Relaxed structures from a DFT study of an adlayer of C6H6 on Al-terminated γ-TiAl(110)

They can include metastable forms and reference structures, such as a clean host or a free molecule. Learned potentials proposed many of the starting structures, and made any amorphous part.

A slab (Al64C24H24Ti48), relaxed in rev-vdW-DF2 with the first 64 atoms held:
160
Lattice="13.8647 0 0 -4.3372 13.1689 0 0 0 27.5" pbc="T T F"
Al 5.795 0.823 6
Al 12.727 0.823 6
Al 3.519 2.469 6
Al 10.452 2.469 6
Al 1.244 4.115 6
Al 8.177 4.115 6
Al -1.031 5.761 6
Al 5.901 5.761 6
Al 3.626 7.407 6
Al 10.559 7.407 6
Al 1.351 9.054 6
Al 8.283 9.054 6
Al -0.924 10.7 6
Al 6.008 10.7 6
Al -3.2 12.346 6
Al 3.733 12.346 6
Ti 3.466 0 7.404
Ti 10.399 0 7.404
Ti 1.191 1.646 7.404
Ti 8.123 1.646 7.404
Ti -1.084 3.292 7.404
Ti 5.848 3.292 7.404
Ti 3.573 4.938 7.404
Ti 10.505 4.938 7.404
Ti 1.298 6.584 7.404
Ti 8.23 6.584 7.404
Ti -0.978 8.23 7.404
Ti 5.955 8.23 7.404
Ti -3.253 9.877 7.404
Ti 3.679 9.877 7.404
Ti 1.404 11.523 7.404
Ti 8.337 11.523 7.404
Al 5.795 0.823 8.808
Al 12.727 0.823 8.808
Al 3.519 2.469 8.808
Al 10.452 2.469 8.808
Al 1.244 4.115 8.808
Al 8.177 4.115 8.808
Al -1.031 5.761 8.808
Al 5.901 5.761 8.808
Al 3.626 7.407 8.808
Al 10.559 7.407 8.808
Al 1.351 9.054 8.808
Al 8.283 9.054 8.808
Al -0.924 10.7 8.808
Al 6.008 10.7 8.808
Al -3.2 12.346 8.808
Al 3.733 12.346 8.808
Ti 3.466 0 10.212
Ti 10.399 0 10.212
Ti 1.191 1.646 10.212
Ti 8.123 1.646 10.212
Ti -1.084 3.292 10.212
Ti 5.848 3.292 10.212
Ti 3.573 4.938 10.212
Ti 10.505 4.938 10.212
Ti 1.298 6.584 10.212
Ti 8.23 6.584 10.212
Ti -0.978 8.23 10.212
Ti 5.955 8.23 10.212
Ti -3.253 9.877 10.212
Ti 3.679 9.877 10.212
Ti 1.404 11.523 10.212
Ti 8.337 11.523 10.212
Al 5.796 0.822 11.633
Al 12.728 0.822 11.633
Al 3.521 2.468 11.628
Al 10.453 2.468 11.628
Al 1.243 4.117 11.628
Al 8.175 4.116 11.628
Al -1.032 5.762 11.633
Al 5.9 5.762 11.633
Al 3.627 7.407 11.633
Al 10.56 7.407 11.633
Al 1.352 9.053 11.628
Al 8.284 9.052 11.628
Al -0.926 10.701 11.628
Al 6.006 10.701 11.628
Al -3.201 12.347 11.633
Al 3.731 12.347 11.633
Ti 3.466 0 13.047
Ti 10.398 0 13.047
Ti 1.2 1.658 13.048
Ti 8.132 1.657 13.048
Ti -1.084 3.292 13.047
Ti 5.848 3.292 13.047
Ti 3.565 4.927 13.048
Ti 10.497 4.927 13.048
Ti 1.297 6.585 13.047
Ti 8.23 6.585 13.047
Ti -0.97 8.242 13.048
Ti 5.962 8.242 13.048
Ti -3.254 9.877 13.047
Ti 3.679 9.877 13.047
Ti 1.395 11.511 13.048
Ti 8.327 11.511 13.048
Al 5.798 0.821 14.363
Al 12.73 0.821 14.363
Al 3.525 2.466 14.376
Al 10.457 2.466 14.375
Al 1.239 4.12 14.376
Al 8.172 4.12 14.375
Al -1.034 5.764 14.362
Al 5.898 5.764 14.362
Al 3.629 7.406 14.363
Al 10.562 7.405 14.363
Al 1.355 9.05 14.376
Al 8.287 9.05 14.376
Al -0.93 10.704 14.376
Al 6.002 10.704 14.376
Al -3.204 12.348 14.362
Al 3.728 12.348 14.363
H 3.584 1.121 17.636
H 1.093 1.16 17.629
C 1.656 2.096 17.648
C 3.052 2.075 17.645
H -0.113 3.337 17.617
C 0.979 3.317 17.637
C 3.772 3.276 17.645
H 4.863 3.257 17.63
C 1.698 4.517 17.637
C 3.094 4.497 17.647
H 3.656 5.433 17.626
H 1.166 5.471 17.621
H 9.357 5.792 17.648
H -0.744 7.58 17.633
H -2.259 9.554 17.623
C -1.176 9.697 17.649
H 9.321 11.08 17.647
H -1.309 11.854 17.648
H 7.2 12.381 17.645
H 9.254 0.814 17.658
C 9.275 1.905 17.676
H 11.435 2.016 17.68
H 7.127 2.099 17.652
C 8.082 2.627 17.673
C 10.5 2.581 17.678
C 8.112 4.025 17.668
C 10.529 3.979 17.678
H 11.485 4.507 17.661
H 7.177 4.591 17.662
C 9.336 4.7 17.671
H 7.064 7.403 17.669
H 1.726 7.91 17.654
C 7.092 8.495 17.683
C -0.327 8.589 17.657
H 9.251 8.589 17.674
H 4.943 8.703 17.669
C 1.058 8.774 17.659
C 5.903 9.224 17.684
C 8.321 9.162 17.675
C 1.593 10.067 17.666
H 2.676 10.21 17.654
C 5.943 10.621 17.674
C 8.361 10.56 17.672
C -0.641 10.989 17.656
C 0.744 11.174 17.67
H 5.013 11.194 17.672
C 7.172 11.289 17.67
H 1.161 12.184 17.657

A slab (Al64C24H24Ti48), relaxed in rev-vdW-DF2 with the first 64 atoms held:
160
Lattice="13.8647 0 0 -4.3372 13.1689 0 0 0 27.5" pbc="T T F"
Al 5.795 0.823 6
Al 12.727 0.823 6
Al 3.519 2.469 6
Al 10.452 2.469 6
Al 1.244 4.115 6
Al 8.177 4.115 6
Al -1.031 5.761 6
Al 5.901 5.761 6
Al 3.626 7.407 6
Al 10.559 7.407 6
Al 1.351 9.054 6
Al 8.283 9.054 6
Al -0.924 10.7 6
Al 6.008 10.7 6
Al -3.2 12.346 6
Al 3.733 12.346 6
Ti 3.466 0 7.404
Ti 10.399 0 7.404
Ti 1.191 1.646 7.404
Ti 8.123 1.646 7.404
Ti -1.084 3.292 7.404
Ti 5.848 3.292 7.404
Ti 3.573 4.938 7.404
Ti 10.505 4.938 7.404
Ti 1.298 6.584 7.404
Ti 8.23 6.584 7.404
Ti -0.978 8.23 7.404
Ti 5.955 8.23 7.404
Ti -3.253 9.877 7.404
Ti 3.679 9.877 7.404
Ti 1.404 11.523 7.404
Ti 8.337 11.523 7.404
Al 5.795 0.823 8.808
Al 12.727 0.823 8.808
Al 3.519 2.469 8.808
Al 10.452 2.469 8.808
Al 1.244 4.115 8.808
Al 8.177 4.115 8.808
Al -1.031 5.761 8.808
Al 5.901 5.761 8.808
Al 3.626 7.407 8.808
Al 10.559 7.407 8.808
Al 1.351 9.054 8.808
Al 8.283 9.054 8.808
Al -0.924 10.7 8.808
Al 6.008 10.7 8.808
Al -3.2 12.346 8.808
Al 3.733 12.346 8.808
Ti 3.466 0 10.212
Ti 10.399 0 10.212
Ti 1.191 1.646 10.212
Ti 8.123 1.646 10.212
Ti -1.084 3.292 10.212
Ti 5.848 3.292 10.212
Ti 3.573 4.938 10.212
Ti 10.505 4.938 10.212
Ti 1.298 6.584 10.212
Ti 8.23 6.584 10.212
Ti -0.978 8.23 10.212
Ti 5.955 8.23 10.212
Ti -3.253 9.877 10.212
Ti 3.679 9.877 10.212
Ti 1.404 11.523 10.212
Ti 8.337 11.523 10.212
Al 5.796 0.822 11.633
Al 12.729 0.822 11.633
Al 3.521 2.468 11.627
Al 10.453 2.468 11.628
Al 1.243 4.116 11.628
Al 8.175 4.116 11.628
Al -1.032 5.762 11.633
Al 5.9 5.762 11.633
Al 3.628 7.406 11.633
Al 10.56 7.406 11.633
Al 1.353 9.052 11.627
Al 8.285 9.052 11.627
Al -0.926 10.701 11.628
Al 6.006 10.701 11.627
Al -3.201 12.347 11.633
Al 3.731 12.347 11.633
Ti 3.467 0 13.046
Ti 10.399 0 13.046
Ti 1.199 1.657 13.048
Ti 8.132 1.657 13.048
Ti -1.085 3.292 13.046
Ti 5.848 3.292 13.046
Ti 3.565 4.927 13.048
Ti 10.497 4.927 13.047
Ti 1.298 6.585 13.046
Ti 8.23 6.584 13.046
Ti -0.969 8.242 13.048
Ti 5.963 8.241 13.048
Ti -3.252 9.876 13.046
Ti 3.68 9.876 13.046
Ti 1.397 11.511 13.048
Ti 8.329 11.511 13.048
Al 5.798 0.821 14.362
Al 12.731 0.82 14.362
Al 3.524 2.465 14.374
Al 10.457 2.465 14.375
Al 1.239 4.118 14.374
Al 8.171 4.118 14.375
Al -1.034 5.763 14.362
Al 5.898 5.764 14.363
Al 3.63 7.405 14.362
Al 10.562 7.405 14.361
Al 1.356 9.05 14.375
Al 8.289 9.049 14.373
Al -0.929 10.703 14.375
Al 6.003 10.703 14.373
Al -3.202 12.347 14.362
Al 3.73 12.348 14.362
H 1.618 0.877 17.615
H 4.051 1.412 17.609
C 1.949 1.917 17.639
C 3.314 2.218 17.624
H -0.057 2.715 17.634
C 1.009 2.948 17.648
C 3.738 3.551 17.629
H 4.805 3.784 17.6
H 11.563 4.298 17.631
C 2.798 4.582 17.647
H 3.13 5.622 17.631
H 9.527 5.728 17.642
H 7.268 7.373 17.597
H 1.381 7.638 17.579
H -1.106 7.753 17.636
H 5.067 8.53 17.627
C 7.224 8.464 17.624
C 0.88 8.608 17.613
H 9.373 8.701 17.601
C 5.99 9.114 17.641
C 8.407 9.211 17.616
H 2.727 9.732 17.565
C 1.637 9.786 17.607
C 5.937 10.511 17.644
C 8.354 10.608 17.626
C 0.998 11.027 17.638
H 9.277 11.191 17.599
C 7.12 11.257 17.637
H 1.588 11.947 17.613
H 7.076 12.349 17.621
H 9.082 0.768 17.7
H 11.339 1.818 17.676
C 9.178 1.856 17.706
H 7.047 2.2 17.712
C 10.446 2.446 17.682
C 8.038 2.658 17.712
C 10.572 3.839 17.668
C 8.164 4.051 17.694
C 1.434 4.281 17.652
C 9.431 4.641 17.674
H 7.27 4.68 17.698
H 0.697 5.088 17.659
C -0.515 8.672 17.651
C -1.153 9.914 17.67
H -2.245 9.968 17.68
H 4.97 11.021 17.653
C -0.397 11.092 17.663
H -0.9 12.062 17.671

A slab (Al64C24H24Ti48), relaxed in rev-vdW-DF2 with the first 64 atoms held:
160
Lattice="13.8647 0 0 -4.3372 13.1689 0 0 0 27.5" pbc="T T F"
Al 5.795 0.823 6
Al 12.727 0.823 6
Al 3.519 2.469 6
Al 10.452 2.469 6
Al 1.244 4.115 6
Al 8.177 4.115 6
Al -1.031 5.761 6
Al 5.901 5.761 6
Al 3.626 7.407 6
Al 10.559 7.407 6
Al 1.351 9.054 6
Al 8.283 9.054 6
Al -0.924 10.7 6
Al 6.008 10.7 6
Al -3.2 12.346 6
Al 3.733 12.346 6
Ti 3.466 0 7.404
Ti 10.399 0 7.404
Ti 1.191 1.646 7.404
Ti 8.123 1.646 7.404
Ti -1.084 3.292 7.404
Ti 5.848 3.292 7.404
Ti 3.573 4.938 7.404
Ti 10.505 4.938 7.404
Ti 1.298 6.584 7.404
Ti 8.23 6.584 7.404
Ti -0.978 8.23 7.404
Ti 5.955 8.23 7.404
Ti -3.253 9.877 7.404
Ti 3.679 9.877 7.404
Ti 1.404 11.523 7.404
Ti 8.337 11.523 7.404
Al 5.795 0.823 8.808
Al 12.727 0.823 8.808
Al 3.519 2.469 8.808
Al 10.452 2.469 8.808
Al 1.244 4.115 8.808
Al 8.177 4.115 8.808
Al -1.031 5.761 8.808
Al 5.901 5.761 8.808
Al 3.626 7.407 8.808
Al 10.559 7.407 8.808
Al 1.351 9.054 8.808
Al 8.283 9.054 8.808
Al -0.924 10.7 8.808
Al 6.008 10.7 8.808
Al -3.2 12.346 8.808
Al 3.733 12.346 8.808
Ti 3.466 0 10.212
Ti 10.399 0 10.212
Ti 1.191 1.646 10.212
Ti 8.123 1.646 10.212
Ti -1.084 3.292 10.212
Ti 5.848 3.292 10.212
Ti 3.573 4.938 10.212
Ti 10.505 4.938 10.212
Ti 1.298 6.584 10.212
Ti 8.23 6.584 10.212
Ti -0.978 8.23 10.212
Ti 5.955 8.23 10.212
Ti -3.253 9.877 10.212
Ti 3.679 9.877 10.212
Ti 1.404 11.523 10.212
Ti 8.337 11.523 10.212
Al 5.796 0.822 11.633
Al 12.728 0.822 11.633
Al 3.521 2.468 11.628
Al 10.453 2.468 11.628
Al 1.243 4.116 11.628
Al 8.175 4.116 11.628
Al -1.033 5.762 11.633
Al 5.9 5.762 11.633
Al 3.627 7.407 11.633
Al 10.56 7.407 11.633
Al 1.352 9.052 11.628
Al 8.285 9.052 11.628
Al -0.926 10.701 11.628
Al 6.006 10.701 11.628
Al -3.201 12.347 11.633
Al 3.731 12.347 11.633
Ti 3.466 0 13.047
Ti 10.398 0 13.047
Ti 1.199 1.658 13.048
Ti 8.131 1.658 13.049
Ti -1.085 3.292 13.047
Ti 5.848 3.292 13.047
Ti 3.564 4.927 13.048
Ti 10.497 4.927 13.048
Ti 1.297 6.584 13.047
Ti 8.23 6.584 13.047
Ti -0.97 8.242 13.048
Ti 5.963 8.242 13.048
Ti -3.254 9.877 13.047
Ti 3.679 9.877 13.047
Ti 1.395 11.511 13.048
Ti 8.328 11.511 13.048
Al 5.798 0.821 14.363
Al 12.73 0.821 14.362
Al 3.524 2.465 14.376
Al 10.456 2.465 14.375
Al 1.239 4.119 14.376
Al 8.171 4.119 14.376
Al -1.035 5.764 14.363
Al 5.898 5.764 14.363
Al 3.629 7.405 14.362
Al 10.561 7.405 14.363
Al 1.355 9.05 14.376
Al 8.287 9.049 14.376
Al -0.93 10.703 14.376
Al 6.003 10.703 14.375
Al -3.203 12.348 14.362
Al 3.729 12.348 14.363
H 1.102 1.112 17.632
H 3.593 1.097 17.623
C 3.052 2.046 17.64
H 4.852 3.245 17.619
H -0.126 3.277 17.637
C 3.76 3.254 17.64
H 11.411 4.548 17.648
H 1.134 5.425 17.644
H 3.624 5.41 17.633
H 9.233 5.747 17.647
H 2.643 10.352 17.64
H 9.329 0.769 17.663
C 9.306 1.861 17.68
H 7.15 1.969 17.67
C 1.655 2.054 17.652
H 11.459 2.056 17.67
C 8.085 2.534 17.684
C 10.503 2.585 17.673
C 0.967 3.268 17.651
C 8.059 3.932 17.676
C 10.477 3.982 17.672
C 1.675 4.476 17.651
C 3.072 4.468 17.653
H 7.103 4.461 17.675
C 9.255 4.656 17.671
H 6.919 7.377 17.661
H -0.593 7.498 17.662
H 1.85 7.992 17.66
H 9.177 8.425 17.669
C -0.243 8.533 17.679
C 7.015 8.464 17.68
C 1.127 8.811 17.668
H 4.884 8.808 17.669
C 8.283 9.054 17.674
C 5.875 9.267 17.684
H -2.236 9.364 17.664
C -1.165 9.58 17.678
C 1.573 10.137 17.665
C 8.41 10.447 17.674
C 6.001 10.659 17.68
C -0.719 10.906 17.676
H 9.401 10.905 17.65
C 0.651 11.183 17.674
C 7.269 11.249 17.677
H 5.108 11.288 17.681
H -1.443 11.724 17.675
H 1.001 12.218 17.653
H 7.365 12.337 17.656

A slab (Al64C24H24Ti48), relaxed in rev-vdW-DF2 with the first 64 atoms held:
160
Lattice="13.8647 0 0 -4.3372 13.1689 0 0 0 27.5" pbc="T T F"
Al 5.795 0.823 6
Al 12.727 0.823 6
Al 3.519 2.469 6
Al 10.452 2.469 6
Al 1.244 4.115 6
Al 8.177 4.115 6
Al -1.031 5.761 6
Al 5.901 5.761 6
Al 3.626 7.407 6
Al 10.559 7.407 6
Al 1.351 9.054 6
Al 8.283 9.054 6
Al -0.924 10.7 6
Al 6.008 10.7 6
Al -3.2 12.346 6
Al 3.733 12.346 6
Ti 3.466 0 7.404
Ti 10.399 0 7.404
Ti 1.191 1.646 7.404
Ti 8.123 1.646 7.404
Ti -1.084 3.292 7.404
Ti 5.848 3.292 7.404
Ti 3.573 4.938 7.404
Ti 10.505 4.938 7.404
Ti 1.298 6.584 7.404
Ti 8.23 6.584 7.404
Ti -0.978 8.23 7.404
Ti 5.955 8.23 7.404
Ti -3.253 9.877 7.404
Ti 3.679 9.877 7.404
Ti 1.404 11.523 7.404
Ti 8.337 11.523 7.404
Al 5.795 0.823 8.808
Al 12.727 0.823 8.808
Al 3.519 2.469 8.808
Al 10.452 2.469 8.808
Al 1.244 4.115 8.808
Al 8.177 4.115 8.808
Al -1.031 5.761 8.808
Al 5.901 5.761 8.808
Al 3.626 7.407 8.808
Al 10.559 7.407 8.808
Al 1.351 9.054 8.808
Al 8.283 9.054 8.808
Al -0.924 10.7 8.808
Al 6.008 10.7 8.808
Al -3.2 12.346 8.808
Al 3.733 12.346 8.808
Ti 3.466 0 10.212
Ti 10.399 0 10.212
Ti 1.191 1.646 10.212
Ti 8.123 1.646 10.212
Ti -1.084 3.292 10.212
Ti 5.848 3.292 10.212
Ti 3.573 4.938 10.212
Ti 10.505 4.938 10.212
Ti 1.298 6.584 10.212
Ti 8.23 6.584 10.212
Ti -0.978 8.23 10.212
Ti 5.955 8.23 10.212
Ti -3.253 9.877 10.212
Ti 3.679 9.877 10.212
Ti 1.404 11.523 10.212
Ti 8.337 11.523 10.212
Al 5.796 0.822 11.633
Al 12.728 0.822 11.633
Al 3.521 2.468 11.627
Al 10.453 2.468 11.627
Al 1.242 4.116 11.627
Al 8.175 4.117 11.627
Al -1.033 5.763 11.633
Al 5.9 5.763 11.633
Al 3.627 7.407 11.633
Al 10.56 7.407 11.633
Al 1.352 9.052 11.627
Al 8.284 9.053 11.627
Al -0.926 10.701 11.627
Al 6.006 10.701 11.627
Al -3.201 12.347 11.633
Al 3.731 12.347 11.633
Ti 3.466 0 13.047
Ti 10.398 0 13.046
Ti 1.199 1.658 13.048
Ti 8.132 1.658 13.048
Ti -1.085 3.293 13.046
Ti 5.847 3.292 13.047
Ti 3.564 4.927 13.048
Ti 10.496 4.927 13.048
Ti 1.297 6.584 13.046
Ti 8.23 6.585 13.046
Ti -0.97 8.243 13.048
Ti 5.963 8.243 13.048
Ti -3.254 9.877 13.047
Ti 3.679 9.877 13.047
Ti 1.395 11.511 13.047
Ti 8.327 11.511 13.048
Al 5.798 0.821 14.362
Al 12.73 0.821 14.362
Al 3.524 2.465 14.375
Al 10.457 2.466 14.375
Al 1.238 4.119 14.375
Al 8.171 4.119 14.375
Al -1.035 5.764 14.362
Al 5.897 5.764 14.362
Al 3.629 7.405 14.362
Al 10.561 7.406 14.362
Al 1.355 9.049 14.374
Al 8.287 9.05 14.375
Al -0.931 10.703 14.375
Al 6.002 10.704 14.375
Al -3.204 12.349 14.362
Al 3.728 12.348 14.361
H 8.093 1.087 17.636
H 10.585 1.149 17.633
C 8.618 2.045 17.649
C 10.014 2.08 17.64
H 6.801 3.213 17.621
C 7.892 3.238 17.638
C 10.685 3.309 17.633
H 11.777 3.333 17.612
H 0.194 4.504 17.649
H 4.504 4.53 17.632
C 8.563 4.466 17.63
C 9.959 4.501 17.634
C 2.35 4.67 17.65
H 7.992 5.398 17.616
H 10.483 5.459 17.608
H 2.343 5.761 17.619
H 6.203 7.546 17.649
H 8.667 7.911 17.647
H 4.659 9.496 17.634
C 8.503 10.068 17.641
H 9.584 10.227 17.616
H 2.426 10.937 17.63
C 6.255 10.956 17.641
C 7.637 11.162 17.642
H 5.575 11.812 17.631
H 8.04 12.177 17.614
H 0.372 12.341 17.62
H 2.368 0.781 17.666
C 2.36 1.873 17.676
H 0.206 2.013 17.659
H 4.516 2.038 17.67
C 1.149 2.564 17.672
C 3.567 2.58 17.667
C 1.143 3.962 17.656
C 3.562 3.978 17.657
H -0.01 7.376 17.674
C 0.072 8.465 17.682
H 2.234 8.453 17.672
C 6.606 8.561 17.66
H -2.063 8.78 17.667
C 7.988 8.767 17.65
C 1.333 9.071 17.67
C -1.079 9.252 17.679
C 5.739 9.655 17.65
C 1.441 10.465 17.658
C -0.971 10.646 17.662
H -1.872 11.263 17.657
C 0.29 11.252 17.653

A slab (Al64C30H30Ti48), relaxed in rev-vdW-DF2 with the first 64 atoms held:
172
Lattice="13.8647 0 0 -4.3372 13.1689 0 0 0 27.5" pbc="T T F"
Al 5.795 0.823 6
Al 12.727 0.823 6
Al 3.519 2.469 6
Al 10.452 2.469 6
Al 1.244 4.115 6
Al 8.177 4.115 6
Al -1.031 5.761 6
Al 5.901 5.761 6
Al 3.626 7.407 6
Al 10.559 7.407 6
Al 1.351 9.054 6
Al 8.283 9.054 6
Al -0.924 10.7 6
Al 6.008 10.7 6
Al -3.2 12.346 6
Al 3.733 12.346 6
Ti 3.466 0 7.404
Ti 10.399 0 7.404
Ti 1.191 1.646 7.404
Ti 8.123 1.646 7.404
Ti -1.084 3.292 7.404
Ti 5.848 3.292 7.404
Ti 3.573 4.938 7.404
Ti 10.505 4.938 7.404
Ti 1.298 6.584 7.404
Ti 8.23 6.584 7.404
Ti -0.978 8.23 7.404
Ti 5.955 8.23 7.404
Ti -3.253 9.877 7.404
Ti 3.679 9.877 7.404
Ti 1.404 11.523 7.404
Ti 8.337 11.523 7.404
Al 5.795 0.823 8.808
Al 12.727 0.823 8.808
Al 3.519 2.469 8.808
Al 10.452 2.469 8.808
Al 1.244 4.115 8.808
Al 8.177 4.115 8.808
Al -1.031 5.761 8.808
Al 5.901 5.761 8.808
Al 3.626 7.407 8.808
Al 10.559 7.407 8.808
Al 1.351 9.054 8.808
Al 8.283 9.054 8.808
Al -0.924 10.7 8.808
Al 6.008 10.7 8.808
Al -3.2 12.346 8.808
Al 3.733 12.346 8.808
Ti 3.466 0 10.212
Ti 10.399 0 10.212
Ti 1.191 1.646 10.212
Ti 8.123 1.646 10.212
Ti -1.084 3.292 10.212
Ti 5.848 3.292 10.212
Ti 3.573 4.938 10.212
Ti 10.505 4.938 10.212
Ti 1.298 6.584 10.212
Ti 8.23 6.584 10.212
Ti -0.978 8.23 10.212
Ti 5.955 8.23 10.212
Ti -3.253 9.877 10.212
Ti 3.679 9.877 10.212
Ti 1.404 11.523 10.212
Ti 8.337 11.523 10.212
Al 5.795 0.822 11.635
Al 12.726 0.821 11.635
Al 3.523 2.47 11.63
Al 10.454 2.468 11.634
Al 1.25 4.117 11.634
Al 8.183 4.113 11.63
Al -1.024 5.763 11.631
Al 5.905 5.761 11.628
Al 3.628 7.406 11.628
Al 10.563 7.409 11.625
Al 1.347 9.053 11.627
Al 8.281 9.056 11.626
Al -0.93 10.698 11.633
Al 6.005 10.7 11.633
Al -3.206 12.343 11.635
Al 3.729 12.345 11.633
Ti 1.194 1.646 13.049
Ti 10.522 4.944 13.04
Ti 8.243 6.594 13.036
Ti -0.98 8.234 13.05
Ti 5.953 8.231 13.038
Ti 3.667 9.868 13.047
Ti 1.393 11.513 13.05
Ti -0.879 13.164 13.044
Ti 8.126 1.643 13.06
Ti -1.074 3.295 13.052
Ti 5.862 3.297 13.052
Ti 3.589 4.943 13.05
Ti 1.312 6.598 13.053
Ti 10.601 9.873 13.056
Ti 8.327 11.514 13.062
Ti 6.056 13.164 13.054
Al 5.789 0.815 14.367
Al 12.73 0.824 14.366
Al 3.525 2.466 14.355
Al 10.46 2.474 14.369
Al 1.258 4.121 14.367
Al 8.2 4.132 14.357
Al -1.018 5.769 14.364
Al 5.921 5.777 14.358
Al 3.632 7.405 14.382
Al 10.556 7.4 14.371
Al 8.272 9.038 14.375
Al 1.344 9.051 14.387
Al -0.934 10.703 14.372
Al 5.993 10.689 14.371
Al -3.204 12.345 14.384
Al 3.72 12.33 14.37
H 6.274 3.547 16.687
H 8.663 0.774 17
H 3.892 4.111 17.046
H 6.636 13.035 17.008
H 1.927 1.394 17.152
H -0.004 9.318 17.398
H 8.839 10.023 17.367
H 2.186 10.511 17.355
H 4.293 0.702 17.476
H -2.841 8.85 17.452
C 0.928 8.754 17.485
C 8.865 8.94 17.512
C 2.155 9.426 17.47
H -0.064 6.837 17.624
C 0.895 7.362 17.623
C 7.677 8.217 17.645
C 10.098 8.278 17.558
C 3.348 8.707 17.591
H 6.717 8.737 17.604
H 4.301 9.239 17.575
C 8.947 0.017 17.738
C 2.157 0.468 17.684
C 5.827 3.398 17.675
C 2.083 6.645 17.736
C 10.136 6.892 17.728
C 3.312 7.316 17.72
C 5.913 12.681 17.747
H 2.057 5.558 17.829
H 11.095 6.369 17.759
H 4.24 6.747 17.819
C 7.718 6.831 17.821
C 3.485 0.075 17.86
C 4.48 3.708 17.877
C 8.945 6.17 17.859
H 6.792 6.26 17.926
H 8.976 5.086 17.989
H -4.255 13.159 18.056
C -3.216 12.845 18.186
C -0.56 12.054 18.528
H 7.644 2.64 18.566
C 6.591 2.882 18.724
H 7.3 11.328 18.706
H 0.479 11.745 18.666
C 6.28 11.719 18.691
C 3.673 12.722 18.666
H 2.657 13.126 18.66
C -2.923 11.659 18.864
C -1.596 11.26 19.03
C 3.895 3.492 19.125
H 2.838 3.721 19.285
H 10.136 11.045 19.27
H -1.366 10.334 19.561
C 5.343 11.254 19.618
C 4.039 11.754 19.604
C 6.004 2.665 19.972
C 4.655 2.967 20.172
H 3.305 11.385 20.324
H 5.63 10.497 20.351
H 6.598 2.253 20.79
H 4.194 2.789 21.144
